Relaxed structures from a DFT study of these cases:
- solid Ru(C5Me5)(S2CNMe2)(CO); molecular crystal, 4 formula units per primitive cell
- gaseous Ru(C5Me5)(S2CNMe2)(CO); 4 formula units per primitive cell

They can include metastable forms, forms that only their symmetry keeps from distorting, and reference structures, such as a clean host or a free molecule. Many lattices were held, and may come from another functional.

The crystal (RuC14H21NS2O), relaxed in rev-vdW-DF2 with the lattice free:
{"group": "P-1", "cell": {"a": 9.244, "b": 11.374, "c": 15.301, "alpha": 88.27, "beta": 81.55, "gamma": 86.45}, "sites": [["C", "2i", 0.01, 0.7707, 0.7827], ["C", "2i", 0.013, 0.296, 0.3571], ["C", "2i", 0.0175, 0.293, 0.8796], ["C", "2i", 0.0199, 0.1654, 0.1318], ["C", "2i", 0.0445, 0.7846, 0.3088], ["C", "2i", 0.0627, 0.2042, 0.2941], ["C", "2i", 0.0686, 0.3044, 0.4434], ["C", "2i", 0.0911, 0.6461, 0.1727], ["C", "2i", 0.0919, 0.6269, 0.678], ["C", "2i", 0.1097, 0.6688, 0.7645], ["C", "2i", 0.1211, 0.6826, 0.2583], ["C", "2i", 0.1688, 0.5177, 0.6379], ["C", "2i", 0.1799, 0.5404, 0.15], ["C", "2i", 0.1808, 0.1111, 0.3047], ["C", "2i", 0.1831, 0.4709, 0.0684], ["C", "2i", 0.1987, 0.6041, 0.8266], ["C", "2i", 0.2121, 0.9505, 0.7214], ["C", "2i", 0.2267, 0.5983, 0.2877], ["C", "2i", 0.2654, 0.5108, 0.2198], ["C", "2i", 0.2798, 0.5947, 0.3757], ["C", "2i", 0.318, 0.0439, 0.9489], ["C", "2i", 0.3631, 0.2108, 0.5668], ["C", "2i", 0.3632, 0.4022, 0.2259], ["C", "2i", 0.3669, 0.8495, 0.0124], ["C", "2i", 0.3916, 0.8347, 0.511], ["C", "2i", 0.4522, 0.9153, 0.3625], ["C", "2i", 0.4575, 0.8812, 0.8572], ["C", "2i", 0.4914, 0.3091, 0.7978], ["H", "2i", 0.001, 0.3673, 0.4877], ["H", "2i", 0.0053, 0.6824, 0.0505], ["H", "2i", 0.0145, 0.1965, 0.8768], ["H", "2i", 0.0274, 0.861, 0.265], ["H", "2i", 0.0493, 0.0712, 0.1415], ["H", "2i", 0.0654, 0.2385, 0.659], ["H", "2i", 0.071, 0.2183, 0.4783], ["H", "2i", 0.0754, 0.8269, 0.9041], ["H", "2i", 0.1014, 0.4033, 0.0799], ["H", "2i", 0.1051, 0.8116, 0.3608], ["H", "2i", 0.1129, 0.2028, 0.0884], ["H", "2i", 0.1252, 0.4392, 0.6743], ["H", "2i", 0.1304, 0.3156, 0.8536], ["H", "2i", 0.1402, 0.5287, 0.8588], ["H", "2i", 0.1544, 0.5106, 0.5682], ["H", "2i", 0.1573, 0.5273, 0.0124], ["H", "2i", 0.1636, 0.0696, 0.3712], ["H", "2i", 0.1821, 0.333, 0.432], ["H", "2i", 0.1844, 0.0416, 0.2559], ["H", "2i", 0.202, 0.046, 0.9389], ["H", "2i", 0.2176, 0.532, 0.4209], ["H", "2i", 0.2232, 0.6608, 0.8789], ["H", "2i", 0.2651, 0.6813, 0.407], ["H", "2i", 0.2874, 0.5148, 0.641], ["H", "2i", 0.2901, 0.148, 0.2964], ["H", "2i", 0.2908, 0.1477, 0.5444], ["H", "2i", 0.291, 0.4252, 0.0486], ["H", "2i", 0.2979, 0.3266, 0.25], ["H", "2i", 0.3037, 0.5672, 0.7919], ["H", "2i", 0.3224, 0.2348, 0.6353], ["H", "2i", 0.3245, 0.0778, 0.0147], ["H", "2i", 0.3412, 0.8993, 0.3495], ["H", "2i", 0.3644, 0.2903, 0.524], ["H", "2i", 0.3779, 0.1, 0.8982], ["H", "2i", 0.3848, 0.8298, 0.8238], ["H", "2i", 0.3963, 0.5649, 0.3707], ["H", "2i", 0.4262, 0.3797, 0.1612], ["H", "2i", 0.4414, 0.4129, 0.2724], ["H", "2i", 0.4447, 0.175, 0.1328], ["H", "2i", 0.458, 0.0097, 0.376], ["H", "2i", 0.4687, 0.1079, 0.6959], ["H", "2i", 0.4913, 0.9574, 0.8153], ["N", "2i", 0.3844, 0.9238, 0.9425], ["N", "2i", 0.488, 0.8415, 0.4371], ["O", "2i", 0.2241, 0.0377, 0.7592], ["O", "2i", 0.3802, 0.3181, 0.7678], ["Ru", "2i", 0.1742, 0.8148, 0.6701], ["Ru", "2i", 0.3286, 0.687, 0.1652], ["S", "2i", 0.2173, 0.9009, 0.5233], ["S", "2i", 0.2909, 0.888, 0.1178], ["S", "2i", 0.424, 0.7027, 0.0104], ["S", "2i", 0.424, 0.7607, 0.6067]]}

A free molecule (14 C, 21 H, 1 N, 1 O, 1 Ru and 2 S atoms), relaxed in rev-vdW-DF2:
40
pbc="F F F"
H 3.484 2.148 -3.057
H 2.886 1.771 -4.705
H 3.023 0.471 -3.48
H 1.035 3.176 -4.739
H 1.148 3.876 -3.092
H -0.303 2.943 -3.57
H -3.199 1.229 1.184
H -1.793 2.315 1.154
H -2.429 1.729 2.709
H -3.458 -1.83 2.571
H -3.206 -2.578 0.977
H -3.821 -0.917 1.086
H 0.491 2.407 1.34
H 1.085 1.818 2.911
H 1.957 1.411 1.414
H 0.464 -3.824 1.239
H -1.298 -3.874 1.049
H -0.585 -3.775 2.676
H 2.333 -1.509 2.865
H 2.71 -0.739 1.305
H 2.218 -2.445 1.355
O -1.882 -2.593 -2.069
C -1.303 -1.799 -1.423
S 1.519 -0.374 -1.565
S -0.738 1.307 -1.618
C 0.823 1.027 -2.266
N 1.402 1.774 -3.231
C 2.776 1.529 -3.638
C 0.787 3.013 -3.68
C -2.232 1.443 1.66
C -3.121 -1.636 1.537
C 0.955 1.548 1.848
C -0.481 -3.426 1.632
C 2.04 -1.457 1.801
C -1.319 0.261 1.602
C -1.718 -1.115 1.527
C 0.125 0.313 1.692
C -0.516 -1.931 1.568
C 0.609 -1.046 1.673
Ru -0.468 -0.641 -0.244

A free molecule (14 C, 21 H, 1 N, 1 O, 1 Ru and 2 S atoms), relaxed in rev-vdW-DF2:
40
pbc="F F F"
H 4.841 -2.332 -0.335
H 4.189 -3.459 -1.567
H 3.263 -3.129 -0.07
H 4.048 -2.019 -3.383
H 4.683 -0.528 -2.615
H 3.033 -0.546 -3.303
H -1.188 -2.401 -0.805
H -1.273 -1.257 -2.158
H -2.77 -1.837 -1.391
H -2.633 -2.131 2.126
H -1.162 -1.614 2.985
H -1.028 -2.536 1.473
H -1.314 0.973 -2.682
H -2.93 1.584 -2.258
H -1.495 2.609 -2.012
H -1.208 2.171 3.408
H -1.216 0.45 3.837
H -2.752 1.298 3.539
H -2.929 3.536 0.896
H -1.486 3.789 -0.115
H -1.32 3.658 1.646
O 1.843 2.669 1.994
C 1.268 1.846 1.383
S 1.545 0.535 -1.482
S 1.702 -1.216 0.715
C 2.29 -0.876 -0.859
N 3.228 -1.603 -1.505
C 3.92 -2.689 -0.83
C 3.78 -1.146 -2.77
C -1.729 -1.525 -1.194
C -1.604 -1.754 1.989
C -1.87 1.577 -1.95
C -1.701 1.209 3.208
C -1.864 3.267 0.775
C -1.671 -0.381 -0.231
C -1.614 -0.479 1.209
C -1.729 1.025 -0.568
C -1.631 0.847 1.758
C -1.705 1.784 0.649
Ru 0.187 0.632 0.494

A free molecule (14 C, 21 H, 1 N, 1 O, 1 Ru and 2 S atoms), relaxed in rev-vdW-DF2:
40
pbc="F F F"
H 2.161 -2.733 3.707
H 2.057 -4.429 3.138
H 0.601 -3.386 3.122
H 3.592 -4.341 1.396
H 4.085 -2.624 1.545
H 3.352 -3.216 0.023
H -0.404 0.968 -3.89
H 1.224 1.21 -3.23
H 0.176 2.614 -3.537
H -3.294 2.085 -2.668
H -3.705 0.515 -1.936
H -2.573 0.586 -3.3
H 2.396 1.507 -1.26
H 1.998 3.141 -0.68
H 2.251 1.815 0.48
H -2.959 0.949 1.815
H -3.899 0.753 0.323
H -3.526 2.384 0.931
H -0.423 2.993 2.228
H 0.845 1.745 2.178
H -0.813 1.303 2.625
O -2.134 -2.429 -2.03
C -1.492 -1.655 -1.42
S -0.339 -1.621 1.496
S 1.536 -1.503 -0.61
C 1.191 -2.154 0.938
N 1.999 -3.004 1.609
C 1.687 -3.408 2.971
C 3.332 -3.31 1.116
C 0.185 1.567 -3.181
C -2.888 1.1 -2.381
C 1.827 2.065 -0.503
C -3.124 1.361 0.809
C -0.214 1.943 1.96
C -0.363 1.464 -1.793
C -1.748 1.269 -1.426
C 0.368 1.748 -0.572
C -1.859 1.372 0.01
C -0.538 1.692 0.522
Ru -0.568 -0.336 -0.526
